Relaxed point defects in WMo2B3 (Cmcm)

Each is one defect in a periodic cell, named by the atoms that it adds and removes. Nearby atoms may have rearranged, and its site needn't be the most stable one. Unless it was free, the lattice is the bulk crystal's, which may come from another functional.

Cu in place of one W atom (B48CuMo32W15), relaxed in r2SCAN:
96
Lattice="0 -8.4827 -6.1728 0 8.4827 -6.1728 9.4548 0 6.1728" pbc="T T T"
W 0.003 -1.197 -10.047
B 1.569 0.538 -10.043
B 0.003 -4.754 -8.487
Mo 1.573 -3.017 -8.483
B 1.573 -0.504 -8.494
B 4.73 -0.52 -8.487
W 0.003 1.234 -8.465
Mo 3.162 1.214 -8.485
B 0.003 3.729 -8.486
W 0.003 -1.235 -6.953
Mo 6.3 -1.231 -6.955
Mo 1.576 -5.464 -6.948
B 0.003 -3.745 -6.938
B 3.155 -3.736 -6.941
Mo 3.157 -1.226 -6.947
B 1.582 0.504 -6.942
B 4.729 0.505 -6.945
Mo 1.571 3.027 -6.938
W 4.731 3.015 -6.945
B 0.003 4.767 -6.939
W 0.003 7.286 -6.926
Cu 0.002 -7.209 -5.4
B 3.15 -4.771 -5.4
B 0.002 -4.749 -5.4
Mo 1.578 -3.018 -5.4
W 4.734 -3.016 -5.4
B 1.577 -0.517 -5.4
B 4.731 -0.523 -5.4
B 7.901 -0.459 -5.4
W 0.003 1.219 -5.4
Mo 3.166 1.219 -5.4
Mo 6.281 1.213 -5.4
B 0.002 3.744 -5.4
B 3.157 3.731 -5.4
B 6.31 3.712 -5.4
Mo 1.579 5.484 -5.4
B 1.559 8.024 -5.4
Mo 1.576 -5.464 -3.852
W 4.729 -5.468 -3.855
B 0.003 -3.745 -3.863
B 3.155 -3.736 -3.86
B 6.306 -3.728 -3.857
Mo 3.157 -1.226 -3.854
B 1.583 0.504 -3.858
B 4.729 0.505 -3.856
B 7.891 0.538 -3.87
Mo 1.571 3.027 -3.862
W 4.731 3.015 -3.856
Mo 7.884 3.019 -3.852
B 6.305 4.747 -3.86
B 0.003 4.767 -3.862
B 3.154 4.754 -3.857
W 0.003 -1.236 -3.848
Mo 6.3 -1.231 -3.845
Mo 3.16 7.252 -3.845
Mo 6.298 -7.268 -2.315
B 3.143 -4.76 -2.325
B 6.317 -4.76 -2.303
Mo 1.573 -3.017 -2.317
W 4.73 -3.018 -2.314
Mo 7.887 -3.017 -2.311
B 1.573 -0.504 -2.307
B 4.73 -0.52 -2.314
B 7.887 -0.504 -2.321
W 0.003 1.234 -2.335
Mo 3.162 1.214 -2.315
Mo 6.298 1.215 -2.312
B 3.143 3.723 -2.303
B 6.317 3.723 -2.325
W 4.73 5.465 -2.314
Mo 7.887 5.466 -2.317
B 7.891 -7.944 -0.758
Mo 7.884 -5.464 -0.776
B 3.154 -3.729 -0.771
B 6.305 -3.736 -0.768
Mo 3.16 -1.231 -0.782
Mo 6.303 -1.226 -0.774
B 1.568 0.538 -0.757
B 4.731 0.505 -0.772
B 7.878 0.504 -0.769
W 4.729 3.015 -0.772
Mo 7.889 3.027 -0.765
B 6.306 4.754 -0.771
W 4.726 -3.016 0.772
Mo 7.882 -3.018 0.772
B 4.729 -0.523 0.773
B 7.883 -0.517 0.773
Mo 3.179 1.213 0.772
Mo 6.295 1.219 0.773
B 6.303 3.73 0.773
Mo 7.881 5.484 0.773
Mo 6.303 -1.226 2.319
B 4.731 0.505 2.317
B 7.877 0.504 2.314
Mo 7.889 3.027 2.31
B 7.887 -0.504 3.866

Cu in place of one Mo atom (B48CuMo31W16), relaxed in r2SCAN:
96
Lattice="0 -8.4827 -6.1728 0 8.4827 -6.1728 9.4548 0 6.1728" pbc="T T T"
W 0.003 -1.235 -10.019
B 1.579 0.537 -10.041
B 0.017 -4.763 -8.475
Mo 1.573 -3.018 -8.484
B 1.582 -0.501 -8.496
B 4.726 -0.499 -8.496
W 0.001 1.224 -8.484
Mo 3.161 1.226 -8.456
B 0.017 3.72 -8.498
Mo 3.16 -1.231 -6.95
Mo 6.298 -1.226 -6.954
W 0.004 7.248 -6.954
Mo 1.575 -5.466 -6.941
B 0.004 -3.736 -6.94
B 3.158 -3.743 -6.938
W 0.007 -1.232 -6.948
B 1.571 0.504 -6.941
B 4.737 0.503 -6.94
Mo 1.575 3.026 -6.934
W 4.729 3.019 -6.936
B 0.004 4.756 -6.944
B 0.006 -4.766 -5.4
B 3.16 -4.752 -5.4
Mo 1.569 -3.018 -5.4
W 4.736 -3.007 -5.4
B 1.574 -0.515 -5.4
B 4.732 -0.519 -5.4
B 7.883 -0.523 -5.4
Mo 3.159 1.211 -5.4
Mo 6.309 1.218 -5.4
B 0 3.735 -5.4
B 3.157 3.744 -5.4
B 6.305 3.736 -5.4
Mo 1.571 5.486 -5.4
B 1.586 8.01 -5.4
Mo 1.575 -5.466 -3.86
W 4.73 -5.471 -3.859
B 0.004 -3.736 -3.86
B 3.157 -3.743 -3.862
B 6.302 -3.735 -3.861
W 0.007 -1.232 -3.853
Mo 3.16 -1.231 -3.85
B 1.571 0.504 -3.859
B 4.737 0.503 -3.86
B 7.883 0.505 -3.854
Mo 1.575 3.026 -3.866
W 4.729 3.019 -3.865
Mo 7.886 3.023 -3.859
B 0.004 4.756 -3.857
B 3.157 4.764 -3.862
B 6.301 4.756 -3.857
Mo 3.163 7.285 -3.865
Mo 6.298 -1.226 -3.847
Mo 6.305 -7.266 -2.31
B 3.155 -4.757 -2.313
B 6.29 -4.761 -2.325
Mo 1.573 -3.019 -2.316
W 4.727 -3.011 -2.315
Mo 7.886 -3.023 -2.315
B 1.581 -0.501 -2.304
B 4.726 -0.499 -2.305
B 7.886 -0.517 -2.313
W 0.001 1.224 -2.316
Mo 3.161 1.226 -2.344
Mo 6.305 1.217 -2.317
B 3.155 3.726 -2.314
B 6.29 3.722 -2.302
W 4.727 5.472 -2.312
Mo 7.886 5.46 -2.313
B 7.883 -7.977 -0.773
Mo 7.886 -5.46 -0.769
B 3.157 -3.719 -0.766
B 6.301 -3.727 -0.771
Mo 3.163 -1.198 -0.763
Mo 6.298 -1.227 -0.783
B 1.579 0.537 -0.759
B 4.721 0.544 -0.758
B 7.885 0.505 -0.772
W 4.73 3.012 -0.769
Mo 7.887 3.021 -0.771
B 6.302 4.747 -0.767
W 9.441 -7.263 0.773
W 4.733 -2.99 0.773
Mo 7.883 -3.017 0.772
B 4.719 -0.465 0.772
B 7.885 -0.521 0.773
Cu 3.147 1.237 0.772
Mo 6.318 1.214 0.773
W 9.448 1.227 0.773
B 6.301 3.717 0.773
Mo 7.889 5.466 0.772
Mo 6.298 -1.227 2.328
B 4.721 0.544 2.303
B 7.885 0.505 2.317
Mo 7.887 3.022 2.316
B 7.886 -0.517 3.858

Cu in place of one B atom (B47CuMo32W16), relaxed in r2SCAN:
96
Lattice="0 -8.4827 -6.1728 0 8.4827 -6.1728 9.4548 0 6.1728" pbc="T T T"
B 1.572 0.503 -10.027
Mo 1.565 -3.008 -8.502
B 1.572 -0.512 -8.486
B 4.73 -0.513 -8.486
Mo 3.16 1.221 -8.487
Mo 1.489 -5.498 -7.047
B 3.159 -3.654 -7.013
Mo 3.158 -1.219 -6.944
Mo 6.3 -1.22 -6.942
B 1.572 0.515 -6.943
B 4.729 0.516 -6.942
Mo 1.568 3.02 -6.945
W 4.729 3.013 -6.94
W 0.004 -7.25 -5.401
B 0.014 -4.769 -5.401
Cu 3.136 -4.837 -5.401
Mo 1.502 -2.966 -5.401
W 4.788 -2.97 -5.401
B 1.573 -0.498 -5.401
B 4.727 -0.498 -5.401
B 7.881 -0.507 -5.401
Mo 3.157 1.229 -5.401
Mo 6.303 1.226 -5.401
B 3.153 3.726 -5.401
B 6.304 3.726 -5.401
Mo 1.572 5.461 -5.401
B 1.567 7.961 -5.401
B 6.314 -3.729 -3.851
Mo 3.158 -1.219 -3.858
Mo 6.3 -1.22 -3.861
W 9.45 -1.229 -3.858
B 1.572 0.515 -3.86
B 4.729 0.516 -3.86
B 7.889 0.511 -3.864
Mo 1.568 3.02 -3.857
W 4.729 3.013 -3.862
Mo 7.885 3.016 -3.851
B 3.154 4.747 -3.865
B 6.304 4.754 -3.868
Mo 3.157 7.251 -3.852
Mo 1.489 -5.498 -3.755
W 4.806 -5.499 -3.768
B 3.159 -3.654 -3.79
Mo 6.305 -7.271 -2.308
B 3.155 -4.749 -2.312
B 6.32 -4.74 -2.294
B 9.435 -4.738 -2.335
Mo 1.565 -3.008 -2.301
W 4.737 -3.002 -2.3
Mo 7.885 -3.008 -2.314
B 1.572 -0.512 -2.317
B 4.73 -0.513 -2.316
B 7.88 -0.517 -2.315
Mo 3.16 1.221 -2.316
Mo 6.305 1.212 -2.321
W 9.447 1.219 -2.308
B 3.155 3.733 -2.317
B 6.32 3.743 -2.336
B 9.435 3.745 -2.294
W 4.737 5.481 -2.33
Mo 7.885 5.474 -2.315
W 4.806 2.983 -0.861
B 7.889 -7.972 -0.765
Mo 7.885 -5.467 -0.779
B 3.154 -3.736 -0.765
B 6.304 -3.729 -0.762
B 9.445 -3.73 -0.777
Mo 3.157 -1.231 -0.778
Mo 6.303 -1.223 -0.77
W 9.451 -1.226 -0.77
B 1.572 0.503 -0.776
B 4.731 0.504 -0.775
B 7.873 0.51 -0.765
Mo 7.882 3.016 -0.78
B 6.314 4.754 -0.778
B 9.452 4.755 -0.763
W 9.45 7.254 -0.772
W 4.726 -3.013 0.772
Mo 7.884 -3.017 0.772
B 4.733 -0.521 0.772
B 7.882 -0.507 0.772
Mo 3.155 1.157 0.772
Mo 6.295 1.227 0.772
W 9.45 1.232 0.772
B 6.293 3.716 0.772
B 9.452 3.722 0.772
Mo 7.884 5.465 0.772
B 9.445 -3.73 2.32
Mo 6.303 -1.223 2.313
W 9.451 -1.226 2.314
B 4.731 0.504 2.319
B 7.873 0.51 2.308
Mo 7.882 3.016 2.323
B 9.452 4.755 2.306
B 7.88 -0.517 3.859
W 9.447 1.219 3.851
